Relaxed point defects in In3GaAs4 (P-43m)

Each is one defect in a periodic cell, named by the atoms that it adds and removes. Nearby atoms may have rearranged, and its site needn't be the most stable one. Unless it was free, the lattice is the bulk crystal's, which may come from another functional.

One interstitial Cd atom (As48CdGa12In36, charge +2), relaxed in r2SCAN+rVV10:
97
Lattice="5.9729 11.9458 5.9729 5.9729 5.9729 -11.9458 -5.9729 11.9458 -5.9729" pbc="T T T"
As 1.363 19.419 -16.431
In -0.021 14.95 -14.925
In 2.993 17.932 -14.786
As 4.518 13.352 -13.339
As 1.406 16.474 -13.344
As 4.577 19.383 -13.337
As 4.533 25.326 -13.35
Ga 5.976 11.949 -11.913
In 2.995 14.94 -11.923
Ga 0.004 17.936 -11.925
Ga 5.978 17.914 -11.916
In 2.984 20.907 -11.917
Ga 5.962 23.873 -11.938
As 4.525 10.524 -10.518
As 1.431 13.369 -10.523
As 7.4 13.395 -10.51
As -1.459 16.516 -10.533
As 4.539 16.497 -10.504
As 1.428 19.357 -10.503
As 4.534 22.471 -10.503
As 7.363 25.313 -10.488
In 0.077 15.031 -9.051
In 2.956 6.004 -8.955
In 0.009 8.979 -8.955
In 8.948 11.969 -8.951
In 2.993 17.933 -8.954
In 8.936 17.928 -8.955
In 5.968 20.906 -8.959
In 2.986 23.91 -8.959
In 8.951 23.889 -8.953
In 3.002 11.975 -8.949
In 5.97 14.94 -8.948
In 5.889 9.063 -8.845
As 4.532 7.394 -7.387
As 1.465 10.512 -7.414
As 7.427 10.545 -7.37
As -1.37 13.435 -7.446
As 4.558 13.38 -7.392
As 1.447 16.494 -7.393
As 7.39 16.506 -7.404
As 4.547 19.355 -7.403
As 10.489 19.382 -7.421
As 1.431 22.476 -7.412
As 7.394 22.469 -7.409
As 4.539 25.335 -7.402
Cd -2.997 11.941 -5.966
Ga 0.116 11.944 -5.956
In 3.01 14.934 -5.973
In 8.932 14.943 -5.979
In -2.985 15.077 -5.967
Ga 0.007 17.921 -5.987
Ga 5.965 17.927 -5.964
Ga 11.821 17.924 -5.97
In 2.99 20.915 -6
In 8.935 20.916 -5.969
Ga 5.975 23.903 -5.993
In 3.003 8.967 -5.95
Ga 5.977 11.958 -5.947
As 1.432 7.404 -4.555
As 1.457 19.34 -4.575
As 4.563 22.452 -4.568
As -1.366 10.463 -4.469
As 4.549 10.524 -4.534
As 1.453 13.406 -4.52
As 7.401 13.394 -4.535
As -1.405 16.528 -4.508
As 4.543 16.498 -4.541
As 10.472 16.488 -4.52
As 7.387 19.371 -4.547
In -0.095 20.802 -3.096
In 2.972 23.907 -3.125
In -0.02 3.01 -2.989
In 2.998 6 -2.979
In 5.976 8.966 -2.978
In 3.005 11.951 -2.983
In 0.014 14.947 -2.971
In 5.969 14.939 -2.984
In 2.987 17.914 -2.989
In 0.085 8.856 -2.867
As 1.405 4.585 -1.455
As 4.574 19.334 -1.452
As 1.355 22.415 -1.497
As 4.549 7.416 -1.422
As 1.44 10.542 -1.422
As 4.542 13.387 -1.43
As 1.437 16.507 -1.424
As 7.397 16.502 -1.437
In 2.988 8.96 0.003
Ga 5.972 11.948 -0.02
In 2.985 14.931 -0.001
In 8.958 14.944 -0.023
Ga 5.976 17.901 0.011
In 2.983 20.772 0
As 4.528 10.548 1.424
As 1.427 13.39 1.429
As 7.362 13.424 1.4
As 4.523 16.506 1.428

One interstitial Cd atom (As48CdGa12In36, charge +1, atomic moments summing to 0.6 μB), relaxed in r2SCAN+rVV10:
97
Lattice="5.9729 11.9458 5.9729 5.9729 5.9729 -11.9458 -5.9729 11.9458 -5.9729" pbc="T T T"
Cd 2.987 20.91 -14.929
As 1.41 16.478 -13.362
Ga 0.007 11.952 -11.943
Ga 5.968 11.955 -11.948
In 2.992 14.929 -11.941
Ga -0.003 17.923 -11.937
In 2.996 20.914 -11.85
As 4.514 10.546 -10.532
As 1.427 13.39 -10.523
As -1.437 16.5 -10.518
As 4.534 16.476 -10.497
As 1.415 19.35 -10.5
As 4.556 22.492 -10.488
In -0.004 8.968 -8.96
In 5.874 8.972 -8.961
In 2.972 11.969 -8.953
In 0.004 14.946 -8.973
In 3.007 17.933 -8.958
In 5.96 26.871 -8.962
In 5.969 14.935 -8.938
In 5.98 20.906 -8.945
In 2.978 23.916 -8.944
As 4.525 7.4 -7.386
As 1.428 10.527 -7.41
As -1.414 13.373 -7.421
As 4.521 13.398 -7.398
As 1.451 16.494 -7.434
As 7.404 16.5 -7.407
As 4.551 19.358 -7.397
As 1.434 22.474 -7.401
As 7.405 22.477 -7.407
As 4.545 25.33 -7.393
As 7.347 10.582 -7.349
In -2.991 14.943 -6.072
In 2.985 2.995 -5.977
Ga 0 5.979 -5.964
In 2.972 8.973 -5.968
Ga 0.007 11.95 -5.975
In 8.937 14.93 -5.97
In 2.99 14.961 -5.973
Ga 11.88 17.838 -6.035
Ga 5.978 17.921 -5.967
Ga 0.078 17.983 -6.049
In 3.007 20.928 -5.978
In 8.948 20.906 -5.981
Ga 5.895 12.011 -5.893
As -1.416 10.504 -4.562
As -4.6 13.33 -4.6
As 1.448 13.377 -4.56
As -1.378 16.552 -4.599
As 1.455 19.375 -4.557
As 1.423 7.417 -4.546
As 4.513 10.52 -4.521
As 7.389 13.402 -4.518
As 4.545 16.501 -4.538
As 10.484 16.477 -4.533
As 7.398 19.364 -4.545
As 4.55 22.48 -4.543
In -2.987 5.982 -2.986
In 2.991 5.995 -3
In 0.005 8.955 -2.98
In 5.975 8.987 -2.984
In -2.986 11.851 -2.985
In 2.987 11.96 -2.966
In 0.097 14.941 -2.98
In 5.969 14.955 -2.965
In 3.001 17.943 -2.994
In 8.943 17.929 -2.988
In 0.004 20.903 -3.008
In 2.984 23.902 -3.001
As 1.411 4.574 -1.459
As 4.55 7.424 -1.453
As 1.439 22.451 -1.46
As -1.431 7.412 -1.431
As 1.449 10.503 -1.439
As -1.369 13.322 -1.372
As 4.549 13.385 -1.423
As 1.457 16.52 -1.418
As 7.402 16.508 -1.422
As -1.412 19.372 -1.413
As 4.552 19.357 -1.429
In 3.009 8.961 -0.005
Ga 5.977 11.948 0.006
In 3 14.934 0.005
Ga 0.008 17.924 0.009
In 2.984 20.899 -0.013
Ga 0.069 11.865 0.069
As 1.413 7.434 1.412
As 4.54 10.527 1.432
As 1.437 13.394 1.437
As 7.401 13.391 1.424
As 4.537 16.504 1.433
As 1.43 19.362 1.429
In 2.985 6.073 2.986
In 2.985 11.952 2.986
In 5.964 14.933 2.975
As 4.534 13.388 4.534
